Relaxed structures: W(110) on HfO2(210) (polar orthorhombic hafnia structure)

The metal film is strained to fit the substrate, and the learned potential PET-MAD placed it. DFT then relaxed the substrate's upper half and the film's two nearest planes, with the rest of the film rigid.

The substrate's slab alone (32 Hf and 64 O atoms), relaxed in r2SCAN+rVV10:
96
Lattice="0 -10.0897 0 11.3171 -5.0449 0 0 0 28.307" pbc="T T F"
O 10.199 -14.251 5.507
O 10.199 -9.206 5.507
O 4.4 -8.933 5.5
O 4.4 -3.888 5.5
Hf 5.941 -9.956 6.146
Hf 5.941 -4.911 6.146
O 7.528 -8.741 6.277
Hf 0.212 -8.022 6.302
O 7.528 -3.696 6.277
Hf 0.212 -2.978 6.302
O 7.642 -11.219 6.505
O 1.828 -9.152 6.467
O 7.642 -6.174 6.505
O 1.828 -4.107 6.467
O 1.839 -6.641 6.583
O 1.839 -1.596 6.583
O 5.185 -11.697 6.861
Hf 3.475 -7.803 6.874
O 5.185 -6.652 6.861
Hf 3.475 -2.758 6.874
Hf 9.126 -9.978 7.007
Hf 9.126 -4.933 7.007
O 10.366 -11.705 7.223
O 10.366 -6.66 7.223
Hf 7.016 -12.53 7.928
Hf 7.016 -7.485 7.928
O 11.048 -14.156 8.012
O 5.681 -9.193 7.959
O 11.048 -9.111 8.012
O 5.681 -4.148 7.959
Hf 1.586 -10.247 8.193
Hf 1.586 -5.202 8.193
O 3.173 -8.876 8.583
O 3.173 -3.831 8.583
O 8.513 -13.867 8.686
O 8.513 -8.822 8.686
O 3.252 -11.385 8.79
O 3.252 -6.34 8.79
O 8.553 -11.365 8.994
O 8.553 -6.32 8.994
Hf 10.24 -12.608 9.221
Hf 10.24 -7.563 9.221
O 0.805 -6.847 9.257
O 0.805 -1.802 9.257
O 5.848 -11.919 9.529
Hf 4.739 -10.086 9.523
O 5.848 -6.874 9.529
Hf 4.739 -5.041 9.523
O 1.339 -9.371 10.227
O 1.339 -4.326 10.227
Hf 2.493 -7.629 10.269
Hf 2.493 -2.584 10.269
Hf 8.379 -10.014 10.544
O 6.462 -9.358 10.54
Hf 8.379 -4.969 10.544
O 6.462 -4.313 10.54
O 10.041 -13.845 10.828
O 10.041 -8.8 10.828
O 4.003 -8.882 11.026
O 4.003 -3.837 11.026
O 10.063 -11.302 11.115
O 10.063 -6.257 11.115
O 4.078 -11.418 11.227
O 4.078 -6.373 11.227
Hf 5.686 -7.708 11.606
Hf 5.686 -2.663 11.606
O 7.538 -11.589 11.771
O 1.571 -6.665 11.828
O 7.538 -6.544 11.771
O 1.571 -1.62 11.828
Hf 0.246 -9.994 11.896
Hf 0.246 -4.949 11.896
O 8.203 -9.124 12.556
O 8.203 -4.079 12.556
Hf 9.445 -12.461 12.795
Hf 9.445 -7.416 12.795
Hf 3.793 -10.324 12.918
O 2.067 -9.167 12.906
Hf 3.793 -5.279 12.918
O 2.067 -4.122 12.906
O 5.417 -9.144 13.217
O 5.417 -4.099 13.217
O 10.926 -13.717 13.306
O 5.443 -11.655 13.33
O 10.926 -8.672 13.306
O 5.443 -6.61 13.33
O 11.06 -11.24 13.53
Hf 7.051 -10.507 13.467
O 11.06 -6.195 13.53
Hf 7.051 -5.462 13.467
Hf 1.321 -7.423 13.642
Hf 1.321 -2.378 13.642
O 8.384 -11.674 14.286
O 8.384 -6.629 14.286
O 2.856 -6.399 14.293
O 2.856 -1.354 14.293

The strained film alone (60 W atoms), relaxed in r2SCAN+rVV10:
60
Lattice="0 -10.0897 0 11.3171 -5.0449 0 0 0 28.307" pbc="T T F"
W 10.654 -13.124 16.8
W 3.864 -11.443 16.8
W 8.39 -11.443 16.8
W 1.6 -9.761 16.8
W 6.127 -9.761 16.8
W 10.654 -9.761 16.8
W 3.864 -8.079 16.8
W 8.39 -8.079 16.8
W 1.6 -6.398 16.8
W 6.127 -6.398 16.8
W 10.654 -6.398 16.8
W 3.864 -4.716 16.8
W 8.39 -4.716 16.8
W 1.6 -3.035 16.8
W 6.127 -3.035 16.8
W 10.655 -14.805 18.886
W 8.392 -13.123 18.886
W 6.128 -11.441 18.886
W 10.655 -11.441 18.886
W 3.865 -9.76 18.886
W 8.392 -9.76 18.886
W 1.602 -8.078 18.886
W 6.128 -8.078 18.886
W 10.655 -8.078 18.886
W 3.865 -6.397 18.886
W 8.392 -6.397 18.886
W 1.602 -4.715 18.886
W 6.128 -4.715 18.886
W 3.865 -3.033 18.886
W 1.602 -1.352 18.886
W 10.655 -13.122 21.065
W 3.864 -11.441 21.065
W 8.391 -11.441 21.065
W 1.601 -9.759 21.065
W 6.128 -9.759 21.065
W 10.655 -9.759 21.065
W 3.864 -8.078 21.065
W 8.391 -8.078 21.065
W 1.601 -6.396 21.065
W 6.128 -6.396 21.065
W 10.655 -6.396 21.065
W 3.864 -4.714 21.065
W 8.391 -4.714 21.065
W 1.601 -3.033 21.065
W 6.128 -3.033 21.065
W 10.655 -14.804 23.301
W 8.391 -13.122 23.301
W 6.128 -11.441 23.301
W 10.655 -11.441 23.301
W 3.864 -9.759 23.301
W 8.391 -9.759 23.301
W 1.601 -8.078 23.301
W 6.128 -8.078 23.301
W 10.655 -8.078 23.301
W 3.864 -6.396 23.301
W 8.391 -6.396 23.301
W 1.601 -4.714 23.301
W 6.128 -4.714 23.301
W 3.864 -3.033 23.301
W 1.601 -1.351 23.301
